Relaxed structures: TaB2 on AlP(110)

The contact is strained to fit the semiconductor's face, in one or more orientations, and the learned potential PET-MAD chose the terminations. DFT then relaxed each cell, with the semiconductor's middle held.

A periodic cell with two interfaces (Al59B80P63Ta50), relaxed in r2SCAN:
252
Lattice="0 5.4719 0 -15.4769 0 0 -7.2829 -0.0151 44.3934" pbc="T T T"
Al -13.542 2.736 0
Al -9.673 2.736 0
Al -5.804 2.736 0
Al -1.935 2.736 0
P -11.608 4.104 0
P -7.738 4.104 0
P -3.869 4.104 0
P 0 4.104 0
Al -15.477 0 1.935
Al -11.608 0 1.935
Al -7.738 0 1.935
Al -3.869 0 1.935
P -13.542 1.368 1.935
P -9.673 1.368 1.935
P -5.804 1.368 1.935
P -1.935 1.368 1.935
Al -13.542 2.736 3.869
Al -9.673 2.736 3.869
Al -5.804 2.736 3.869
Al -1.935 2.736 3.869
P -15.477 4.104 3.869
P -11.608 4.104 3.869
P -7.738 4.104 3.869
P -3.869 4.104 3.869
Al -15.466 0.011 5.79
Al -3.873 0.012 5.787
P -13.538 1.377 5.825
P -9.669 1.361 5.808
P -5.81 1.366 5.812
P -1.932 1.378 5.811
Al -11.609 5.468 5.804
Al -7.739 5.457 5.825
Al -1.933 2.799 7.717
P -15.457 4.131 7.724
P -11.607 4.082 7.726
P -3.89 4.121 7.714
Al -13.535 2.726 7.789
Al -9.667 2.707 7.761
Al -5.81 2.717 7.76
P -7.729 4.074 7.775
Al -15.489 0.122 9.584
Al -3.862 0.095 9.579
P -9.642 1.211 9.622
P -5.826 1.376 9.734
P -1.949 1.461 9.659
Al -11.622 5.414 9.673
P -13.525 1.401 9.784
Al -7.71 5.386 9.752
P -11.482 3.861 11.445
P -15.529 4.255 11.471
P -3.864 4.258 11.491
Al -9.643 2.434 11.586
Al -1.958 2.876 11.562
Al -13.632 2.849 11.735
Al -5.689 2.773 11.659
P -7.764 3.908 11.689
Al -10.726 4.654 13.499
Al -15.853 5.088 13.63
Al -3.713 5.15 13.644
P -9.818 1.456 13.804
P -5.346 2.062 13.888
P -17.573 2.241 13.869
P -14.381 2.297 13.944
P -8.069 4.278 13.912
P -13.037 5.094 13.96
Ta -9.751 3.235 15.595
Ta -3.65 3.173 15.626
Ta -17.546 0.491 15.686
Ta -11.364 0.527 15.7
Ta -8.285 0.501 15.68
Ta -14.429 0.554 15.744
Ta -16.024 3.186 15.659
Ta -6.705 3.239 15.664
Ta -12.936 3.308 15.723
Ta -5.161 0.502 15.777
B -16.023 1.437 17.234
B -12.897 1.437 17.24
B -6.727 1.43 17.22
B -3.623 1.415 17.233
B -9.797 1.464 17.242
B -11.346 2.353 17.2
B -8.258 2.355 17.199
B -17.555 4.147 17.207
B -5.177 4.141 17.236
B -14.445 4.163 17.234
B -11.33 4.193 17.213
B -8.267 4.184 17.244
B -16.008 5.042 17.246
B -3.615 5.021 17.244
B -9.799 5.093 17.206
B -6.713 5.059 17.241
B -17.565 2.306 17.254
B -14.458 2.342 17.273
B -5.162 2.308 17.269
B -12.903 5.076 17.291
Ta -17.544 0.496 18.911
Ta -14.459 0.511 18.912
Ta -11.35 0.531 18.903
Ta -8.259 0.544 18.908
Ta -5.174 0.504 18.908
Ta -16.003 3.24 18.91
Ta -12.883 3.247 18.893
Ta -3.627 3.221 18.912
Ta -9.792 3.29 18.881
Ta -6.712 3.252 18.901
B -16.002 1.428 20.516
B -12.894 1.439 20.511
B -9.801 1.448 20.52
B -6.714 1.437 20.52
B -3.627 1.424 20.526
B -17.553 2.319 20.52
B -14.449 2.333 20.513
B -11.351 2.34 20.504
B -8.261 2.34 20.516
B -5.169 2.324 20.525
B -17.553 4.159 20.508
B -14.444 4.168 20.516
B -11.349 4.183 20.516
B -8.26 4.181 20.523
B -5.172 4.164 20.523
B -16 5.061 20.512
B -12.896 5.071 20.518
B -9.803 5.077 20.518
B -6.715 5.067 20.524
B -3.623 5.059 20.522
Ta -17.555 0.507 22.15
Ta -14.449 0.523 22.142
Ta -15.987 3.246 22.139
Ta -11.347 0.53 22.158
Ta -8.248 0.52 22.165
Ta -5.165 0.503 22.173
Ta -19.099 3.243 22.168
Ta -12.899 3.247 22.152
Ta -9.815 3.25 22.165
Ta -6.731 3.251 22.171
B -19.094 1.427 23.802
B -15.998 1.435 23.784
B -12.906 1.446 23.787
B -9.806 1.435 23.81
B -6.712 1.43 23.806
B -17.548 2.324 23.794
B -14.451 2.335 23.79
B -11.352 2.339 23.806
B -8.258 2.33 23.811
B -5.165 2.32 23.808
B -17.544 4.167 23.795
B -14.449 4.179 23.786
B -11.352 4.188 23.8
B -8.262 4.171 23.811
B -5.163 4.162 23.817
B -19.095 5.06 23.81
B -15.998 5.064 23.787
B -12.906 5.073 23.803
B -9.806 5.072 23.81
B -6.716 5.06 23.82
Ta -17.554 0.509 25.409
Ta -14.453 0.536 25.387
Ta -11.361 0.538 25.415
Ta -8.251 0.514 25.43
Ta -5.165 0.494 25.435
Ta -19.085 3.235 25.417
Ta -15.994 3.244 25.405
Ta -9.821 3.244 25.427
Ta -6.705 3.238 25.423
Ta -12.905 3.275 25.417
B -16.002 5.066 27.043
B -9.811 5.075 27.042
B -19.087 1.414 27.112
B -15.998 1.431 27.052
B -9.822 1.438 27.1
B -6.687 1.436 27.112
B -12.906 1.457 27.053
B -17.55 2.308 27.057
B -14.451 2.341 27.057
B -8.258 2.338 27.065
B -5.143 2.312 27.087
B -11.368 2.357 27.115
B -5.153 4.149 27.133
B -17.544 4.155 27.086
B -14.447 4.189 27.067
B -11.376 4.194 27.103
B -8.27 4.164 27.103
B -19.088 5.039 27.105
B -6.7 5.041 27.099
B -12.907 5.085 27.103
Ta -14.447 0.547 28.543
Ta -17.499 0.519 28.617
Ta -11.369 0.528 28.633
Ta -8.287 0.55 28.595
Ta -16.015 3.242 28.555
Ta -9.787 3.309 28.625
Ta -5.154 0.501 28.667
Ta -19.047 3.18 28.699
Ta -12.96 3.206 28.681
Ta -6.698 3.191 28.672
P -8.335 2.294 30.398
P -9.698 5.114 30.387
P -17.261 2.168 30.457
P -5.121 2.278 30.47
P -13.063 1.397 30.555
Al -14.877 4.457 30.645
Al -19.029 5.1 30.714
Al -6.845 5.07 30.713
Al -11.992 4.574 30.82
Al -9.11 2.818 32.621
Al -13.137 2.429 32.778
Al -17.05 2.762 32.761
Al -20.786 2.859 32.8
P -11.26 3.825 32.907
P -15 3.917 32.893
P -18.885 4.242 32.899
P -7.217 4.24 32.872
P -9.23 1.375 34.581
P -20.813 1.445 34.712
P -16.952 1.36 34.69
Al -15.052 5.395 34.745
Al -11.14 5.387 34.687
Al -18.906 0.076 34.817
Al -7.266 0.096 34.775
P -13.105 1.208 34.764
Al -16.958 2.711 36.648
Al -13.079 2.694 36.631
Al -9.222 2.703 36.583
P -7.303 4.115 36.65
Al -20.833 2.776 36.664
P -18.882 4.104 36.682
P -15.027 4.053 36.677
P -11.142 4.07 36.652
Al -18.893 -0.003 38.606
Al -7.296 -0.01 38.593
P -16.955 1.35 38.589
P -13.081 1.348 38.587
P -20.833 1.363 38.579
P -9.22 1.365 38.561
Al -11.145 5.449 38.581
Al -15.017 5.453 38.589
Al -20.825 2.721 40.524
Al -16.956 2.721 40.524
Al -13.087 2.721 40.524
Al -9.218 2.721 40.524
P -18.891 4.089 40.524
P -15.021 4.089 40.524
P -11.152 4.089 40.524
P -7.283 4.089 40.524
P -20.825 1.353 42.459
P -16.956 1.353 42.459
P -13.087 1.353 42.459
P -9.218 1.353 42.459
Al -18.891 5.457 42.459
Al -15.021 5.457 42.459
Al -11.152 5.457 42.459
Al -7.283 5.457 42.459

A periodic cell with two interfaces (Al45B60P45Ta36), relaxed in r2SCAN:
186
Lattice="3.8692 5.4719 0 -7.7385 5.4719 0 -0.0252 -2.7498 44.3939" pbc="T T T"
Al -1.935 2.736 0
Al 1.935 2.736 0
P -3.869 4.104 0
P 0 4.104 0
Al -1.935 8.208 0
P -3.869 9.576 0
Al 0 0 1.935
P -1.935 1.368 1.935
Al -3.869 5.472 1.935
Al 0 5.472 1.935
P -5.804 6.84 1.935
P -1.935 6.84 1.935
Al -1.935 2.736 3.869
Al 1.935 2.736 3.869
P -3.869 4.104 3.869
P 0 4.104 3.869
Al -1.935 8.208 3.869
P -3.869 9.576 3.869
Al 0.003 0.013 5.788
P -1.944 1.367 5.802
Al -3.874 5.457 5.822
Al -0.009 5.468 5.801
P -5.796 6.844 5.801
P -1.942 6.836 5.819
Al -1.947 2.723 7.746
Al 1.955 2.76 7.721
P -0.011 4.089 7.721
P -3.852 9.6 7.717
P -3.887 4.085 7.772
Al -1.955 8.188 7.772
Al 0.055 0.058 9.619
Al -0.033 5.46 9.644
P -1.946 1.323 9.659
Al -3.899 5.434 9.725
P -1.976 6.799 9.719
P -5.754 6.895 9.669
Al 2.001 2.924 11.51
P -0.074 4.064 11.526
Al -1.962 2.634 11.621
P -3.907 3.987 11.637
P -3.765 9.69 11.551
Al -1.993 8.11 11.698
Al -7.124 5.457 13.53
P -2.18 1.303 13.598
P 1.872 1.958 13.605
Al 0.324 4.888 13.71
Al -4.105 4.406 13.951
P -2.143 7.245 14.061
Ta -3.721 2.094 15.577
Ta 0.816 2.999 15.64
Ta -1.816 4.927 15.62
Ta -4.335 6.702 15.577
Ta -1.16 0.298 15.653
Ta -6.299 3.881 15.65
B 1.105 0.724 16.397
B -1.428 2.608 16.395
B 3.048 3.5 16.404
B -4.051 4.393 16.37
B 0.473 5.298 16.368
B -2.109 7.13 16.498
B -0.163 1.653 17.296
B -2.746 3.488 17.274
B 1.749 4.397 17.296
B -5.33 5.304 17.275
B -0.816 6.21 17.294
B -3.412 8.032 17.321
Ta 0.145 -0.633 18.228
Ta -2.431 1.203 18.209
Ta 2.086 2.118 18.224
Ta -4.99 3.053 18.219
Ta -0.489 3.958 18.225
Ta -3.091 5.734 18.217
B -0.17 1.66 19.095
B -2.749 3.48 19.094
B 1.761 4.398 19.099
B -5.33 5.305 19.094
B -0.816 6.222 19.099
B -3.4 8.042 19.11
B 1.122 0.747 19.988
B -1.459 2.573 19.981
B 3.053 3.481 19.994
B -4.041 4.393 19.992
B 0.473 5.32 19.99
B -2.109 7.129 19.983
Ta -1.139 0.287 20.875
Ta -3.712 2.122 20.873
Ta 0.8 3.037 20.875
Ta -6.3 3.949 20.877
Ta -1.785 4.84 20.873
Ta -4.37 6.674 20.876
B 1.118 0.749 21.747
B -1.457 2.569 21.743
B 0.473 5.311 21.75
B -2.107 7.132 21.744
B 3.049 3.483 21.754
B -4.04 4.396 21.753
B -0.171 1.66 22.639
B -2.751 3.485 22.645
B 1.763 4.396 22.649
B -5.326 5.305 22.649
B -0.82 6.219 22.639
B -3.397 8.047 22.642
Ta 0.158 -0.614 23.519
Ta -2.43 1.213 23.515
Ta 2.085 2.104 23.52
Ta -5.008 3.024 23.517
Ta -0.5 3.938 23.516
Ta -3.069 5.772 23.517
B -0.171 1.657 24.4
B -2.747 3.483 24.404
B 1.76 4.393 24.41
B -5.327 5.309 24.411
B -0.816 6.218 24.399
B -3.396 8.056 24.403
B 1.12 0.744 25.298
B -1.46 2.57 25.298
B 3.054 3.487 25.294
B -4.039 4.396 25.297
B 0.469 5.306 25.282
B -2.108 7.135 25.294
Ta -1.12 0.318 26.173
Ta -3.724 2.105 26.164
Ta 0.778 2.998 26.175
Ta -6.3 3.941 26.183
Ta -1.783 4.855 26.168
Ta -4.359 6.695 26.167
B 1.124 0.753 27.119
B -1.46 2.569 27.117
B 3.054 3.475 27.099
B -4.031 4.39 27.096
B 0.458 5.297 27.072
B -2.119 7.133 27.096
B 1.761 4.395 27.896
B -0.18 1.658 28.022
B -2.764 3.46 27.995
B -5.296 5.345 27.998
B -0.82 6.237 27.988
B -3.395 8.035 28.025
Ta -2.428 1.146 28.741
Ta -5.028 3.035 28.739
Ta 0.148 -0.641 28.815
Ta 2.055 2.192 28.772
Ta -0.465 3.966 28.815
Ta -3.052 5.736 28.752
P 1.726 4.508 30.328
Al -0.239 1.671 30.441
Al -3.547 7.622 30.684
P -6.05 4.038 30.794
P -1.998 4.694 30.788
Al -3.251 2.717 30.863
Al -1.995 -0.098 32.694
P -0.039 1.25 32.755
P -3.768 1.481 32.842
Al -5.833 5.367 32.771
Al -1.872 5.659 32.884
P -3.946 6.799 32.867
Al -0.037 2.696 34.668
P -5.823 4.055 34.734
P 1.887 4.06 34.673
P -1.893 4.157 34.723
Al -3.91 8.193 34.75
Al -3.822 2.791 34.775
Al -1.967 -0.026 36.622
P -0.029 1.343 36.619
Al -5.829 5.451 36.649
P -3.863 1.385 36.675
Al -1.927 5.49 36.674
P -3.893 6.817 36.671
Al -3.884 2.738 38.606
Al -0.022 2.71 38.573
P -5.831 4.091 38.591
P -1.945 4.097 38.591
P 1.909 4.089 38.574
Al -3.896 8.192 38.594
Al -1.96 -0.014 40.525
P -3.894 1.354 40.525
P -0.025 1.354 40.525
Al -5.829 5.458 40.525
Al -1.96 5.458 40.525
P -3.894 6.826 40.525
Al -3.894 2.722 42.459
Al -0.025 2.722 42.459
P -5.829 4.09 42.459
P -1.96 4.09 42.459
P 1.909 4.09 42.459
Al -3.894 8.194 42.459
